Relaxed structures: Pnma MoO3(100) on P-3m1 HfSe2(0001)

5 cells of MoO3(100) on 6 of HfSe2(0001), with [010] along [11-20]; the film is strained by +1.8% and +0.0% in the plane and −1.2% along its normal. The learned potential PET-MAD placed the film on the substrate, for up to three pairs of terminations. DFT then relaxed up to 6 Å on each side of the interface, with the rest of the substrate held and the rest of the film rigid, and the same atoms of each slab alone.

The strained slab of Pnma MoO3(100) alone (30 Mo and 90 O atoms), relaxed in r2SCAN+rVV10:
120
Lattice="3.7548 0 0 0 19.5104 0 0 0 33.6" pbc="T T F"
O 0.175 0.393 7.07
O 0.171 4.263 7.065
O 0.173 8.195 7.068
O 0.171 12.082 7.067
O 0.174 15.993 7.067
Mo 0.175 0.211 8.725
Mo 0.17 4.111 8.723
Mo 0.173 8.012 8.723
Mo 0.169 11.912 8.725
Mo 0.174 15.814 8.724
O 0.176 2.377 8.946
O 0.174 6.276 8.931
O 0.174 10.177 8.942
O 0.177 14.079 8.939
O 0.177 17.985 8.924
O 2.054 0.487 9.224
O 2.052 4.387 9.224
O 2.05 8.284 9.224
O 2.051 12.187 9.224
O 2.054 16.088 9.223
O 0.177 8.324 11.049
O 0.175 12.227 11.05
O 0.175 16.126 11.048
O 0.175 0.519 11.053
O 0.175 4.428 11.051
O 2.053 2.53 11.327
O 2.052 6.434 11.327
O 2.054 10.334 11.327
O 2.052 14.235 11.327
O 2.053 18.137 11.329
Mo 2.054 0.8 11.549
Mo 2.053 4.703 11.55
Mo 2.054 12.505 11.55
Mo 2.054 16.407 11.55
Mo 2.056 8.603 11.55
O 2.054 0.626 13.211
O 2.054 4.528 13.211
O 2.054 8.43 13.211
O 2.054 12.332 13.211
O 2.054 16.235 13.211
O 0.176 2.575 13.778
O 0.176 6.477 13.778
O 0.176 10.379 13.778
O 0.176 14.281 13.778
O 0.176 18.183 13.778
Mo 0.177 2.731 15.445
Mo 0.177 6.633 15.445
Mo 0.177 10.535 15.445
Mo 0.177 14.437 15.445
Mo 0.177 18.339 15.445
O 0.178 0.554 15.667
O 0.178 4.456 15.667
O 0.178 8.358 15.667
O 0.178 12.261 15.667
O 0.178 16.163 15.667
O 2.056 2.449 15.943
O 2.056 6.351 15.943
O 2.056 10.253 15.943
O 2.056 14.155 15.943
O 2.056 18.057 15.943
O 0.172 2.442 17.767
O 0.172 6.344 17.767
O 0.172 10.246 17.767
O 0.172 14.148 17.767
O 0.172 18.05 17.767
O 2.05 0.432 18.045
O 2.05 4.334 18.045
O 2.05 8.236 18.045
O 2.05 12.138 18.045
O 2.05 16.04 18.045
Mo 2.052 2.158 18.265
Mo 2.052 6.06 18.265
Mo 2.052 9.962 18.265
Mo 2.052 13.864 18.265
Mo 2.052 17.766 18.265
O 2.052 2.32 19.932
O 2.052 6.222 19.932
O 2.052 10.125 19.932
O 2.052 14.027 19.932
O 2.052 17.929 19.932
O 0.173 0.37 20.507
O 0.173 4.272 20.507
O 0.173 8.174 20.507
O 0.173 12.076 20.507
O 0.173 15.978 20.507
Mo 0.172 0.209 22.172
Mo 0.172 4.111 22.172
Mo 0.172 8.013 22.172
Mo 0.172 11.915 22.172
Mo 0.172 15.817 22.172
O 0.164 2.381 22.394
O 0.164 6.284 22.394
O 0.164 10.186 22.394
O 0.164 14.088 22.394
O 0.164 17.99 22.394
O 2.042 0.485 22.668
O 2.042 4.388 22.668
O 2.042 8.29 22.668
O 2.042 12.192 22.668
O 2.042 16.094 22.668
O 0.165 0.502 24.505
O 0.165 4.404 24.505
O 0.165 8.306 24.505
O 0.165 12.209 24.505
O 0.165 16.111 24.505
O 2.043 2.513 24.799
O 2.043 6.415 24.799
O 2.043 10.317 24.799
O 2.043 14.219 24.799
O 2.043 18.121 24.799
Mo 2.042 0.777 25.013
Mo 2.042 4.679 25.013
Mo 2.042 8.581 25.013
Mo 2.042 12.483 25.013
Mo 2.042 16.385 25.013
O 2.041 0.6 26.669
O 2.041 4.502 26.669
O 2.041 8.404 26.669
O 2.041 12.306 26.669
O 2.041 16.208 26.669
